Relaxed crystal structures

SrZrO3 (R-3), relaxed in r2SCAN:
{"group": "R-3", "cell": {"a": 5.689, "c": 16.04}, "sites": [["Sr", "6c", 0, 0, 0.3656], ["Zr", "6c", 0, 0, 0.1529], ["O", "18f", 0.3172, 0.0554, 0.2407]]}

SrCaZr2O6 (R-3), relaxed in r2SCAN:
{"group": "R-3", "cell": {"a": 5.635, "c": 31.208}, "sites": [["Sr", "6c", 0, 0, 0.316], ["Ca", "6c", 0, 0, 0.18], ["Zr", "6c", 0, 0, 0.0775], ["Zr", "6c", 0, 0, 0.4265], ["O", "18f", 0.6858, 0.9667, 0.1227], ["O", "18f", 0.3149, 0.059, 0.3805]]}

SrCaZr2O6 (R-3), relaxed in B3LYP:
{"group": "R-3", "cell": {"a": 5.663, "c": 31.634}, "sites": [["Sr", "6c", 0, 0, 0.3167], ["Ca", "6c", 0, 0, 0.1801], ["Zr", "6c", 0, 0, 0.0779], ["Zr", "6c", 0, 0, 0.4264], ["O", "18f", 0.6848, 0.9658, 0.1224], ["O", "18f", 0.3161, 0.0558, 0.3812]]}

SrCaHf2O6 (R-3), relaxed in r2SCAN:
{"group": "R-3", "cell": {"a": 5.595, "c": 31.261}, "sites": [["Sr", "6c", 0, 0, 0.3158], ["Ca", "6c", 0, 0, 0.1802], ["Hf", "6c", 0, 0, 0.0783], ["Hf", "6c", 0, 0, 0.4257], ["O", "18f", 0.685, 0.9648, 0.1225], ["O", "18f", 0.3159, 0.0609, 0.3807]]}

SrCdHf2O6 (R-3), relaxed in r2SCAN:
{"group": "R-3", "cell": {"a": 5.589, "c": 30.872}, "sites": [["Sr", "6c", 0, 0, 0.3145], ["Cd", "6c", 0, 0, 0.1807], ["Hf", "6c", 0, 0, 0.0789], ["Hf", "6c", 0, 0, 0.426], ["O", "18f", 0.6845, 0.9737, 0.1227], ["O", "18f", 0.3158, 0.0643, 0.3808]]}

SrZnHf2O6 (R-3), relaxed in r2SCAN:
{"group": "R-3", "cell": {"a": 5.511, "c": 29.89}, "sites": [["Sr", "6c", 0, 0, 0.3134], ["Zn", "6c", 0, 0, 0.1826], ["Hf", "6c", 0, 0, 0.0821], ["Hf", "6c", 0, 0, 0.4296], ["O", "18f", 0.6864, 0.9985, 0.126], ["O", "18f", 0.3147, 0.0672, 0.3824]]}

SrZnHf2O6 (P-1), relaxed in r2SCAN:
{"group": "P-1", "cell": {"a": 5.558, "b": 5.614, "c": 10.238, "alpha": 87.53, "beta": 82.44, "gamma": 120.28}, "sites": [["Sr", "2i", 0.3595, 0.6836, 0.9369], ["Zn", "2i", 0.5021, 0.7799, 0.5711], ["Hf", "2i", 0.9095, 0.9228, 0.2487], ["Hf", "2i", 0.2206, 0.5753, 0.2761], ["O", "2i", 0.5301, 0.876, 0.379], ["O", "2i", 0.8558, 0.5624, 0.3606], ["O", "2i", 0.1927, 0.2191, 0.3594], ["O", "2i", 0.5971, 0.7004, 0.1439], ["O", "2i", 0.21, 0.8706, 0.1438], ["O", "2i", 1.0234, 0.2968, 0.1439]]}

SrCdHf2O6 (Pmc21), relaxed in r2SCAN:
{"group": "Pmc2_1", "cell": {"a": 8.079, "b": 5.648, "c": 5.714}, "sites": [["Sr", "2a", 0, 0.737, 0.032], ["Cd", "2b", 0.5, 0.7472, 0.9645], ["Hf", "4c", 0.2548, 0.2505, -0.0042], ["O", "2a", 0, 0.8272, 0.4796], ["O", "2b", 0.5, 0.648, 0.5451], ["O", "4c", 0.2066, 0.4608, 0.2807], ["O", "4c", 0.301, 0.062, 0.6802]]}

SrCdHf2O6 (P42/nmc), relaxed in r2SCAN:
{"group": "P4_2/nmc", "origin": 2, "cell": {"a": 8.025, "c": 8.094}, "sites": [["Sr", "4d", 0.25, 0.25, 0.2276], ["Cd", "2a", 0.75, 0.25, 0.75], ["Cd", "2b", 0.75, 0.25, 0.25], ["Hf", "8e", 0, 0, 0], ["O", "8g", 0.25, 0.0547, 0.9683], ["O", "8g", 0.25, 0.9582, 0.5637], ["O", "8f", 0.0498, 0.9502, 0.25]]}

SrCaHf2O6 (P42/nmc), relaxed in r2SCAN:
{"group": "P4_2/nmc", "origin": 2, "cell": {"a": 8.086, "c": 8.085}, "sites": [["Sr", "4d", 0.25, 0.25, 0.2289], ["Ca", "2a", 0.75, 0.25, 0.75], ["Ca", "2b", 0.75, 0.25, 0.25], ["Hf", "8e", 0, 0, 0], ["O", "8g", 0.25, 0.0469, 0.9667], ["O", "8g", 0.25, 0.9595, 0.5517], ["O", "8f", 0.044, 0.956, 0.25]]}

SrCaHf2O6 (Pmc21), relaxed in r2SCAN:
{"group": "Pmc2_1", "cell": {"a": 8.073, "b": 5.662, "c": 5.77}, "sites": [["Sr", "2a", 0, 0.7398, 0.032], ["Ca", "2b", 0.5, 0.7574, 0.9507], ["Hf", "4c", 0.2549, 0.2512, -0.0043], ["O", "2a", 0, 0.8241, 0.4791], ["O", "2b", 0.5, 0.6509, 0.5327], ["O", "4c", 0.2117, 0.4573, 0.2879], ["O", "4c", 0.3031, 0.045, 0.7022]]}
